Relaxed structures from a DFT study of these cases:
- an O vacancy with added H near the interface of amorphous Al2O3 on amorphous InGa3Zn2O8
- an O vacancy near the interface of amorphous Al2O3 on amorphous InGa3Zn2O8

They can include metastable forms and reference structures, such as a clean host or a free molecule. Learned potentials proposed many of the starting structures, and made any amorphous part.

A periodic cell (Al52Ga30In10O157Zn20), relaxed in HSE06:
269
Lattice="11 0 0 0 11 0 0 0 25.3497" pbc="T T T"
O 7.87 9.391 0.199
Ga 8.339 3.988 0.275
O 0.278 9.934 0.278
In 2.523 3.917 0.412
O 5.579 7.215 0.592
Zn 7.505 0.318 0.663
Zn 3.578 0.696 0.673
Ga 5.535 5.269 0.945
Ga 3.462 7.372 0.95
Ga 9.583 9.117 0.929
O 3.683 5.497 1.076
O 8.966 5.546 1.107
O 1.538 7.755 1.142
O 5.817 3.221 1.188
In 0.009 6.234 1.246
O 8.997 2.905 1.607
O 0.342 1.024 1.746
O 2.99 2.317 1.662
Zn 10.94 2.906 1.674
O 3.285 10.117 1.716
Zn 1.437 9.707 1.896
O 8.988 10.566 2.139
O 6.301 0.376 2.201
O 0.79 4.502 2.298
O 9.886 7.825 2.31
Ga 6.064 2.125 2.613
O 3.956 7.822 2.722
O 5.992 5.563 2.759
Zn 8.313 6.415 2.779
O 7.262 8.028 3.027
Ga 10.287 0.41 3.151
Zn 8.737 3.647 3.338
Ga 5.634 7.339 3.341
Ga 3.865 9.883 3.427
Ga 2.854 2.04 3.452
In 7.32 10.027 3.485
O 0.381 9.866 3.589
O 4.67 2.577 3.844
O 0.937 6.747 3.805
O 7.295 2.46 3.938
Zn 4.811 4.624 3.932
Ga 10.702 8.105 3.964
O 2.895 0.366 4.113
Ga 1.27 4.833 4.052
Zn 2.787 7.143 4.24
O 9.994 1.888 4.273
O 8.675 5.246 4.317
O 5.439 9.693 4.34
O 1.778 2.982 4.547
O 3.105 5.24 4.643
O 2.968 8.91 4.966
O 8.668 10.684 4.97
O 5.175 7.188 5.145
Zn 1.631 10.345 5.111
Ga 8.295 1.514 5.221
Ga 5.465 2.46 5.566
O 5.899 4.263 5.629
O 10.008 8.035 5.618
O 0.503 4.731 5.767
Zn 10.649 2.975 5.916
Ga 4.609 8.81 5.937
O 6.606 1.116 6.048
In 7.793 4.962 6.241
O 8.729 2.809 6.536
In 2.431 3.899 6.495
Zn 4.793 5.89 6.468
Zn 10.729 6.368 6.59
O 4.023 2.448 6.719
O 0.614 10.252 6.693
In 9.169 9.623 6.798
O 4.514 10.404 6.926
O 7.117 9.198 7.227
Ga 6.268 10.805 7.336
O 0.966 2.559 7.432
O 1.399 7.011 7.406
O 9.225 5.628 7.482
Zn 1.422 0.641 7.738
O 6.323 5.985 7.681
O 4.25 7.999 7.725
O 3.623 5.069 7.756
Ga 0.903 8.693 7.766
O 8.982 0.206 8.284
Ga 4.401 1.913 8.431
O 10.152 8.578 8.363
O 6.088 1.15 8.643
In 8.062 2.129 8.566
Ga 3.85 9.752 8.606
O 3.136 0.68 8.821
Zn 2.853 6.662 8.751
In 6.181 7.83 8.757
O 2.077 9.389 8.938
Ga 5.459 4.809 8.982
O 7.124 3.945 9.081
Ga 0.396 2.752 9.23
Zn 8.806 5.033 9.246
O 0.386 0.872 9.501
O 9.671 3.176 9.59
O 5.438 9.683 9.597
O 4.463 3.273 9.659
Ga 9.47 7.881 9.883
O 1.585 3.961 9.953
O 4.845 6.29 9.983
O 7.737 7.345 9.994
Ga 9.712 0.112 10.152
Zn 1.929 10.998 10.309
Zn 6.239 0.23 10.529
O 9.944 6.192 10.477
O 8.084 1.067 10.587
O 2.058 6.85 10.702
Ga 3.089 3.343 10.884
O 9.81 9.392 10.965
In 0.637 5.365 11.283
O 2.926 9.78 11.357
O 2.447 1.749 11.561
Zn 7.889 6.289 11.721
In 9.093 2.537 11.791
Ga 4.456 6.375 11.795
O 10.407 0.803 11.949
Ga 2.194 8.247 11.935
O 5.292 0.906 12.105
O 3.683 4.633 12.084
O 10.87 3.551 12.181
O 8.119 4.39 12.24
Zn 3.56 0.197 12.502
O 6.112 6.847 12.477
Ga 0.953 1.41 12.73
Ga 9.898 9.083 12.82
O 3.535 7.484 13.019
O 8.518 7.836 12.976
O 0.621 8.278 13.036
O 0.65 5.598 13.379
O 1.899 0.007 13.541
Ga 6.199 1.67 13.471
O 8.023 1.569 13.576
Ga 6.803 8.167 13.595
Zn 4.291 4.169 13.799
O 6.119 3.481 13.904
Al 7.811 4.174 13.938
Al 0.1 4.006 13.95
O 6.588 9.987 14.045
O 1.055 2.533 14.126
Al 0.733 7.034 14.332
O 9.639 9.959 14.448
O 9.445 3.846 14.693
Ga 8.308 0.223 14.93
O 7.511 5.68 14.855
Al 3.822 7.607 14.91
O 3.692 9.528 14.9
O 5.255 1.203 15.069
O 4.261 5.76 15.061
Al 5.256 10.401 15.143
O 5.813 7.667 15.172
Al 2.15 10.515 15.191
O 2.163 6.903 15.302
O 3.336 3.458 15.419
O 10.37 7.232 15.413
O 0.902 4.341 15.746
Al 5.897 5.833 15.736
Al 2.575 5.146 15.812
Al 1.445 2.508 15.876
Al 8.789 6.501 15.859
Al 10.065 8.97 15.959
O 0.801 9.608 15.989
O 2.397 1.018 16.061
Al 4.789 2.682 16.127
O 8.354 8.243 16.163
O 10.759 1.965 16.428
Al 9.782 3.457 16.486
O 5.845 4.134 16.531
O 5.673 9.771 16.714
Al 6.701 8.292 16.775
O 8.106 2.771 17.02
O 8.994 5.117 16.981
O 4.035 7.67 17.096
O 6.758 6.429 17.223
Al 8.018 1.061 17.425
Al 7.354 4.323 17.438
O 2.953 10.227 17.534
O 2.631 5.272 17.574
O 4.469 1.949 17.659
Al 4.325 9.264 17.721
Al 1.232 9.645 17.732
O 1.76 2.661 17.812
Al 2.798 1.087 17.897
Al 2.849 6.905 18.146
O 10.303 9.133 18.076
Al 0.015 1.814 18.304
O 10.432 3.563 18.286
O 1.503 8.014 18.305
O 6.649 0.528 18.404
O 9.437 0.797 18.445
Al 1.268 4.341 18.38
O 1.008 0.231 18.525
O 6.917 8.53 18.54
O 0.243 5.804 18.567
Al 9.594 5.098 18.944
Al 7.332 6.809 18.964
Al 10.843 7.482 18.973
O 7.572 4.78 19.126
O 9.083 6.885 19.062
Al 5.278 1.522 19.206
Al 9.601 10.293 19.328
O 4.701 9.34 19.474
O 3.503 0.937 19.633
Al 6.526 9.992 19.582
O 3.545 6.778 19.766
O 0.569 1.929 20.141
O 1.935 4.31 20.111
O 6.051 6.42 20.139
O 6.101 2.831 20.192
O 8.15 10.189 20.272
Al 1.091 0.215 20.411
O 5.713 0.381 20.632
Al 6.24 4.645 20.55
Al 4.968 7.79 20.591
O 2.213 9.803 20.592
O 9.884 4.798 20.679
O 0.266 7.517 20.704
O 10.597 10.312 20.743
Al 3.887 10.526 20.705
Al 3.034 5.501 20.857
Al 1.356 3.025 21.21
O 6.343 8.807 21.262
O 4.461 4.569 21.373
Al 1.806 8.216 21.522
Al 6.706 1.702 21.563
Al 0.157 5.852 21.557
O 3.714 8.29 21.823
Al 7.719 9.668 21.907
O 8.375 2.398 21.965
O 7.291 4.889 22.041
O 1.913 6.31 21.954
Al 8.976 4.249 22.103
O 1.07 0.496 22.226
O 2.752 2.481 22.236
O 0.472 3.982 22.381
O 3.966 10.978 22.506
Al 4.223 3.364 22.648
Al 10.723 10.255 22.565
O 9.192 9.109 22.724
O 7.105 0.157 22.763
O 9.891 6.008 22.834
O 5.706 2.432 22.86
Al 2.53 0.868 23.032
O 0.914 8.906 23.025
O 5.112 6.472 23.242
Al 6.656 5.806 23.417
Al 4.29 7.961 23.441
Al 9.352 7.508 23.54
Al 5.451 10.875 23.505
Al 8.774 1.775 23.584
O 10.073 0.589 23.896
O 9.333 3.638 23.942
O 7.656 7.174 23.956
O 5.515 9.172 24.017
Al 0.109 4.006 24.066
O 4.114 3.494 24.408
O 2.975 8.073 24.593
O 2.146 0.578 24.684
Al 5.761 2.595 24.772
O 6.708 4.66 24.821
Al 1.135 8.448 24.767
O 5.191 0.862 24.937
O 7.578 1.96 24.879
O 0.973 5.199 24.992
O 10.358 7.75 24.972
Al 6.664 8.237 25.012
O 0.6 2.643 25.078
Al 0.456 0.788 25.245

A periodic cell (Al52Ga30In10O158Zn20), relaxed in r2SCAN:
270
Lattice="11 0 0 0 11 0 0 0 25.3497" pbc="T T T"
Ga 8.313 3.919 0.208
O 7.867 9.399 0.198
O 0.275 9.905 0.281
In 2.485 3.877 0.404
O 5.496 7.153 0.395
Zn 7.556 0.35 0.705
Zn 3.582 0.673 0.683
Ga 5.514 5.246 0.927
Ga 9.575 9.097 0.925
Ga 3.416 7.325 0.968
O 3.654 5.453 1.11
O 8.888 5.501 1.079
O 5.827 3.241 1.185
O 1.51 7.722 1.16
In 10.957 6.189 1.259
O 8.956 2.859 1.602
O 3.001 2.298 1.672
Zn 10.899 2.867 1.703
O 3.273 10.089 1.711
O 0.336 0.99 1.766
Zn 1.42 9.701 1.908
O 8.978 10.564 2.125
O 6.27 0.376 2.176
O 0.745 4.463 2.335
O 9.848 7.796 2.317
Ga 6.042 2.123 2.606
O 5.974 5.582 2.743
Zn 8.251 6.397 2.734
O 3.941 7.798 2.729
O 7.206 8.031 2.939
Ga 10.274 0.377 3.185
Zn 8.705 3.666 3.303
Ga 5.609 7.339 3.396
Ga 3.834 9.861 3.435
Ga 2.83 2.019 3.46
In 7.287 10.026 3.462
O 0.371 9.83 3.61
O 4.652 2.557 3.849
O 0.919 6.714 3.843
O 7.277 2.451 3.938
Zn 4.778 4.601 3.883
Ga 10.682 8.071 3.966
O 2.856 0.341 4.118
Ga 1.26 4.801 4.088
O 10 1.884 4.283
O 8.67 5.262 4.285
Zn 2.763 7.137 4.273
O 5.415 9.699 4.352
O 1.768 2.952 4.584
O 3.103 5.234 4.637
O 8.681 10.684 4.908
O 2.951 8.903 4.997
Ga 8.296 1.52 5.219
O 5.182 7.214 5.196
Zn 1.61 10.354 5.164
Ga 5.488 2.454 5.563
O 5.899 4.27 5.586
O 9.975 7.982 5.62
O 0.509 4.693 5.83
Zn 10.678 2.903 5.932
Ga 4.596 8.841 5.984
O 6.633 1.118 6.098
In 7.797 5 6.225
Zn 4.774 5.826 6.411
O 8.729 2.862 6.504
In 2.409 3.825 6.568
Zn 10.746 6.342 6.606
O 4.059 2.443 6.742
In 9.146 9.586 6.712
O 0.558 10.262 6.716
O 4.514 10.444 6.969
O 7.098 9.174 7.191
O 1.355 7.059 7.445
Ga 6.286 10.801 7.421
O 0.945 2.433 7.48
O 9.196 5.72 7.495
O 6.295 6.001 7.646
O 3.615 5.079 7.74
O 4.195 8.048 7.785
Ga 0.874 8.731 7.836
Zn 1.421 0.527 7.932
O 8.905 0.256 8.104
Ga 4.446 1.94 8.464
In 8.047 2.202 8.506
O 10.117 8.8 8.47
O 6.13 1.184 8.707
Zn 2.885 6.682 8.71
Ga 3.843 9.799 8.672
In 6.173 7.826 8.761
O 3.18 0.739 8.929
Ga 5.466 4.833 8.974
O 2.019 9.569 8.962
O 7.139 3.999 9.082
Ga 0.399 2.735 9.288
Zn 8.809 5.1 9.267
O 9.658 3.204 9.524
O 5.51 9.738 9.554
O 0.311 0.857 9.747
O 4.501 3.31 9.68
O 1.627 4.019 9.788
Ga 9.625 10.963 9.831
Ga 9.471 7.926 9.936
O 4.858 6.305 9.971
O 7.747 7.355 9.999
O 10.015 6.247 10.409
Zn 2.145 0.153 10.567
Zn 6.226 0.253 10.614
O 8.204 1.006 10.578
O 2.077 6.964 10.57
Ga 3.066 3.385 10.838
O 9.791 9.484 11.002
In 0.749 5.456 11.165
O 3.132 9.763 11.409
O 2.329 1.863 11.515
In 9.135 2.584 11.686
Zn 7.872 6.299 11.735
Ga 4.475 6.355 11.792
O 10.918 3.641 11.949
Ga 2.235 8.274 11.892
O 8.161 4.439 12.148
O 3.558 4.684 12.052
O 5.253 0.866 12.164
O 6.114 6.879 12.436
Ga 9.89 9.088 12.849
O 10.329 1.141 12.871
Ga 1.162 1.484 12.924
O 3.498 7.41 12.986
O 8.524 7.829 12.983
O 0.651 8.311 12.962
Zn 3.957 10.508 13.049
O 0.735 5.646 13.311
Ga 6.138 1.827 13.417
O 2.006 0.031 13.59
O 8.004 2.104 13.637
Ga 6.768 8.205 13.572
O 5.957 3.644 13.683
Al 0.067 4.077 13.662
Al 7.793 4.06 13.835
Zn 4.092 4.166 13.798
O 6.456 9.985 13.822
O 1.298 2.896 14.068
Al 0.799 7.08 14.276
O 9.714 10.018 14.429
Ga 9.442 0.941 14.597
O 9.56 4.058 14.589
O 7.503 5.574 14.808
O 3.538 9.387 14.78
Al 3.82 7.613 14.903
O 5.494 1.34 15.146
O 4.228 5.749 15.064
O 5.832 7.597 15.14
O 2.15 6.883 15.34
O 10.389 7.26 15.287
Al 2.19 10.455 15.266
Al 6.414 10.806 15.371
O 3.315 3.469 15.529
Al 5.898 5.779 15.656
Al 8.844 6.448 15.681
Al 1.496 2.57 15.834
O 8.043 0.343 15.905
O 10.566 1.92 15.897
Al 2.604 5.193 15.911
Al 10.018 8.97 15.902
O 2.336 1.039 16.033
O 0.745 9.611 16.02
O 8.346 8.169 16.093
Al 4.802 2.688 16.18
O 0.911 4.324 16.155
Al 9.859 3.562 16.385
O 5.851 4.107 16.495
O 5.778 9.761 16.607
Al 6.686 8.196 16.738
O 8.156 2.847 16.927
O 9.046 5.176 16.93
O 4.107 7.706 17.108
O 6.734 6.348 17.218
Al 7.386 4.393 17.353
O 2.909 10.209 17.419
Al 8.024 1.184 17.476
Al 4.377 9.357 17.593
O 4.393 1.926 17.684
O 2.743 5.315 17.669
O 1.629 2.551 17.822
Al 1.202 9.587 17.751
Al 2.746 1.04 17.889
O 10.3 9.086 18.113
O 10.381 3.466 18.21
Al 1.248 4.357 18.197
Al 2.982 6.959 18.237
O 1.534 7.962 18.33
O 6.635 0.584 18.39
O 9.468 0.811 18.435
Al 0.015 1.808 18.512
O 6.957 8.51 18.494
O 0.987 0.192 18.559
O 0.206 5.75 18.556
Al 7.349 6.812 18.936
Al 9.571 5.041 18.951
Al 10.84 7.431 18.975
O 7.624 4.699 19.084
O 9.083 6.841 19.125
Al 5.217 1.474 19.219
O 4.721 9.473 19.344
Al 9.591 10.266 19.312
Al 6.491 9.954 19.539
O 3.452 0.875 19.666
O 3.625 6.781 19.884
O 1.914 4.271 20.054
O 6.125 6.356 20.132
O 0.527 1.882 20.246
O 6.064 2.821 20.151
O 8.125 10.186 20.235
Al 1.093 0.156 20.444
Al 6.293 4.597 20.483
O 2.158 9.722 20.54
O 5.752 0.377 20.666
O 9.902 4.696 20.683
O 0.269 7.462 20.705
Al 3.857 10.381 20.697
Al 3.018 5.431 20.824
O 10.56 10.3 20.756
Al 5.07 7.534 20.966
Al 1.359 3.038 21.207
O 6.346 8.794 21.262
O 4.458 4.528 21.375
Al 6.689 1.724 21.483
Al 1.803 8.165 21.508
Al 0.164 5.805 21.557
O 3.703 8.444 21.841
O 8.354 2.35 21.936
Al 7.738 9.65 21.87
O 7.284 4.835 22.016
O 1.946 6.28 21.951
Al 8.964 4.185 22.115
O 2.729 2.438 22.229
O 1.088 0.39 22.258
O 0.525 3.995 22.409
O 3.975 10.973 22.507
Al 4.206 3.306 22.616
Al 10.72 10.19 22.569
O 9.182 9.068 22.712
O 7.219 0.162 22.824
O 5.688 2.356 22.84
O 9.885 6.003 22.805
O 5.213 6.704 22.792
Al 2.533 0.833 23.042
O 0.894 8.831 23.03
Al 6.63 5.821 23.332
Al 8.593 1.482 23.483
Al 9.339 7.474 23.53
Al 4.278 8.068 23.459
Al 5.466 10.943 23.494
O 10.039 0.51 23.889
O 9.309 3.681 23.921
O 7.632 7.159 23.948
O 5.524 9.234 24.034
Al 0.071 3.987 24.075
O 4.098 3.509 24.378
O 2.96 8.018 24.597
O 2.14 0.574 24.705
O 6.612 4.645 24.729
Al 5.743 2.626 24.759
Al 1.11 8.398 24.772
O 5.174 0.896 24.945
O 7.566 1.965 24.866
O 0.943 5.187 25.007
O 10.323 7.718 24.986
Al 6.667 8.253 25
O 0.565 2.62 25.096
Al 0.435 0.764 25.245

A periodic cell (Al52Ga30HIn10O157Zn20, net moment 1 μB), relaxed in r2SCAN:
270
Lattice="11 0 0 0 11 0 0 0 25.3497" pbc="T T T"
O 7.874 9.379 0.179
Ga 8.329 3.938 0.264
O 0.291 9.913 0.264
In 2.507 3.903 0.436
O 5.574 7.186 0.592
Zn 7.562 0.328 0.66
Zn 3.605 0.677 0.695
Ga 5.531 5.242 0.946
Ga 9.588 9.1 0.914
Ga 3.455 7.359 0.973
O 3.678 5.48 1.117
O 8.954 5.511 1.078
O 5.811 3.213 1.183
O 1.534 7.741 1.16
In 0.006 6.207 1.256
O 8.99 2.855 1.603
O 3.004 2.291 1.67
Zn 10.932 2.869 1.716
O 3.295 10.079 1.701
O 0.356 0.989 1.769
Zn 1.436 9.709 1.905
O 6.279 0.36 2.142
O 8.99 10.566 2.095
O 0.818 4.464 2.29
O 9.873 7.804 2.308
Ga 6.044 2.101 2.601
Zn 8.299 6.399 2.734
O 6.008 5.535 2.765
O 3.956 7.811 2.752
O 7.252 8.015 3.005
Ga 10.272 0.373 3.177
Zn 8.733 3.64 3.321
Ga 5.637 7.304 3.357
Ga 3.856 9.853 3.431
In 7.296 10.027 3.44
Ga 2.831 2.009 3.457
O 0.379 9.829 3.6
O 4.655 2.539 3.847
O 0.949 6.719 3.808
O 7.284 2.444 3.922
Zn 4.794 4.581 3.896
Ga 10.705 8.067 3.96
O 2.86 0.329 4.106
Ga 1.281 4.812 4.056
O 9.998 1.903 4.253
O 8.719 5.258 4.274
Zn 2.794 7.137 4.279
O 5.432 9.742 4.362
O 1.758 2.955 4.563
O 3.115 5.227 4.641
O 8.706 10.689 4.881
O 2.973 8.898 5.018
Zn 1.616 10.323 5.138
Ga 8.307 1.523 5.212
O 5.206 7.215 5.17
Ga 5.485 2.442 5.559
O 5.904 4.256 5.598
O 10.06 7.997 5.651
O 0.524 4.722 5.796
Zn 10.687 2.938 5.871
Ga 4.647 8.85 5.967
O 6.65 1.122 6.085
In 7.814 5.01 6.195
Zn 4.812 5.845 6.408
O 8.739 2.885 6.487
In 2.438 3.869 6.524
Zn 10.765 6.325 6.62
O 4.033 2.423 6.717
In 9.128 9.575 6.686
O 0.579 10.278 6.716
O 4.559 10.446 6.981
O 7.094 9.143 7.192
O 0.941 2.49 7.438
Ga 6.343 10.809 7.401
O 9.193 5.746 7.491
O 6.327 5.986 7.648
O 1.311 7.038 7.577
Zn 1.498 0.63 7.727
O 3.643 5.086 7.735
O 4.236 8.04 7.76
Ga 0.845 8.747 7.831
O 8.797 0.262 8.051
Ga 4.422 1.91 8.435
In 8.027 2.245 8.481
O 10.097 8.923 8.552
O 6.114 1.18 8.693
Zn 2.937 6.714 8.702
Ga 3.871 9.777 8.652
In 6.196 7.806 8.772
O 3.124 0.718 8.875
Ga 5.456 4.821 8.96
O 2.061 9.457 8.96
Ga 0.366 2.75 9.221
O 7.134 4.011 9.166
Zn 8.79 5.156 9.261
O 9.646 3.236 9.531
O 5.498 9.699 9.617
O 0.234 0.864 9.682
O 4.49 3.281 9.656
Ga 9.579 10.895 9.748
O 1.624 3.961 9.84
O 4.841 6.304 9.94
O 7.785 7.247 10.009
Ga 9.493 7.91 9.984
Zn 1.87 0.004 10.331
O 10.131 6.251 10.38
Zn 6.294 0.254 10.554
O 8.213 0.988 10.561
Ga 3.09 3.335 10.832
O 2.302 6.917 10.783
O 9.75 9.477 11.053
In 0.811 5.433 11.193
O 2.98 9.84 11.352
O 2.435 1.746 11.525
In 9.122 2.586 11.641
Zn 7.722 6.222 11.744
Ga 4.252 6.419 11.721
O 10.931 3.592 11.996
Ga 2.208 8.364 12.02
O 5.353 1.054 12.063
O 3.526 4.654 12.067
O 8.109 4.379 12.214
O 5.965 6.818 12.414
Zn 3.667 0.245 12.461
O 10.305 1.083 12.828
Ga 1.09 1.525 12.825
Ga 9.79 9.096 12.896
O 8.413 7.837 13.001
O 0.593 8.347 13.044
O 3.473 7.518 13.11
O 0.713 5.644 13.341
Ga 6.222 1.647 13.546
Ga 6.627 8.186 13.479
O 1.995 0.076 13.552
Al 0.066 4.069 13.709
O 6.229 9.949 13.747
O 8.044 1.999 13.767
Zn 4.195 4.167 13.763
O 5.989 3.481 13.887
Al 7.785 4.004 13.909
O 1.28 2.844 14.057
Al 0.752 7.074 14.311
O 9.629 10.041 14.508
Ga 9.509 0.958 14.584
O 9.539 4.024 14.607
O 7.472 5.562 14.828
Al 3.792 7.593 14.972
O 3.621 9.492 14.977
O 5.242 1.177 15.1
O 4.21 5.732 15.069
O 5.79 7.625 15.149
Al 5.203 10.368 15.085
Al 2.132 10.492 15.197
O 10.354 7.258 15.335
O 2.115 6.88 15.37
O 3.287 3.449 15.498
Al 5.874 5.784 15.686
Al 8.787 6.466 15.715
Al 1.497 2.546 15.82
O 10.581 1.904 15.906
Al 2.57 5.147 15.861
H 8.304 0.384 16.026
Al 10.006 8.969 15.975
O 0.765 9.616 15.994
O 2.331 1.004 16.051
Al 4.778 2.671 16.133
O 0.857 4.299 16.08
O 8.334 8.192 16.125
Al 9.873 3.565 16.384
O 5.815 4.103 16.537
Al 6.687 8.256 16.726
O 5.685 9.763 16.657
O 8.133 2.821 16.907
O 9.017 5.16 16.939
O 4.018 7.679 17.078
O 6.717 6.385 17.206
Al 7.362 4.365 17.367
Al 8.027 1.168 17.478
O 2.689 5.264 17.617
O 2.924 10.22 17.554
O 4.402 1.932 17.663
Al 4.33 9.28 17.683
Al 1.202 9.626 17.739
O 1.621 2.551 17.803
Al 2.758 1.053 17.902
Al 2.848 6.916 18.147
O 10.259 9.128 18.057
O 10.379 3.471 18.206
Al 1.228 4.341 18.224
O 1.463 7.984 18.283
O 6.643 0.563 18.377
O 9.459 0.838 18.464
Al 0.013 1.812 18.527
O 0.194 5.763 18.527
O 6.917 8.527 18.496
O 0.962 0.198 18.571
Al 9.552 5.064 18.928
Al 7.318 6.806 18.931
Al 10.811 7.443 18.964
O 7.589 4.742 19.086
O 9.061 6.866 19.092
Al 5.243 1.521 19.202
Al 9.601 10.29 19.328
O 4.701 9.332 19.443
Al 6.52 9.981 19.553
O 3.451 0.922 19.654
O 3.532 6.794 19.763
O 1.912 4.28 20.038
O 6.039 6.397 20.101
O 0.549 1.893 20.246
O 6.092 2.813 20.172
O 8.138 10.204 20.253
Al 1.108 0.159 20.46
Al 6.234 4.625 20.515
O 5.693 0.363 20.605
Al 4.964 7.77 20.582
O 2.215 9.745 20.575
O 9.897 4.727 20.651
O 0.264 7.477 20.686
Al 3.884 10.495 20.706
Al 3.018 5.467 20.796
O 10.586 10.29 20.757
Al 1.386 3.046 21.212
O 6.351 8.781 21.231
O 4.446 4.547 21.328
Al 0.157 5.814 21.546
Al 1.812 8.169 21.517
Al 6.69 1.682 21.555
O 3.727 8.28 21.826
O 8.368 2.368 21.942
O 1.925 6.274 21.927
Al 7.716 9.651 21.892
O 7.283 4.872 22.008
Al 8.961 4.226 22.082
O 2.757 2.462 22.233
O 1.101 0.416 22.262
O 0.509 3.995 22.387
O 3.973 10.955 22.505
Al 4.216 3.378 22.644
Al 10.72 10.213 22.587
O 7.084 0.135 22.747
O 9.181 9.082 22.72
O 5.704 2.446 22.843
O 9.867 5.984 22.798
O 0.905 8.844 23.019
Al 2.55 0.856 23.055
O 5.1 6.425 23.224
Al 6.652 5.774 23.402
Al 4.286 7.918 23.444
Al 9.342 7.476 23.535
Al 5.446 10.837 23.52
Al 8.784 1.758 23.567
O 10.073 0.564 23.894
O 9.338 3.613 23.912
O 7.646 7.143 23.956
O 5.512 9.134 24.018
Al 0.112 3.992 24.07
O 4.102 3.501 24.407
O 2.971 8.033 24.595
O 2.163 0.579 24.709
Al 5.754 2.598 24.757
O 6.699 4.617 24.794
Al 1.138 8.409 24.77
O 5.179 0.865 24.917
O 7.581 1.954 24.861
O 0.97 5.204 24.98
O 10.351 7.72 24.969
Al 6.667 8.213 25.022
O 0.586 2.628 25.093
Al 0.465 0.771 25.26
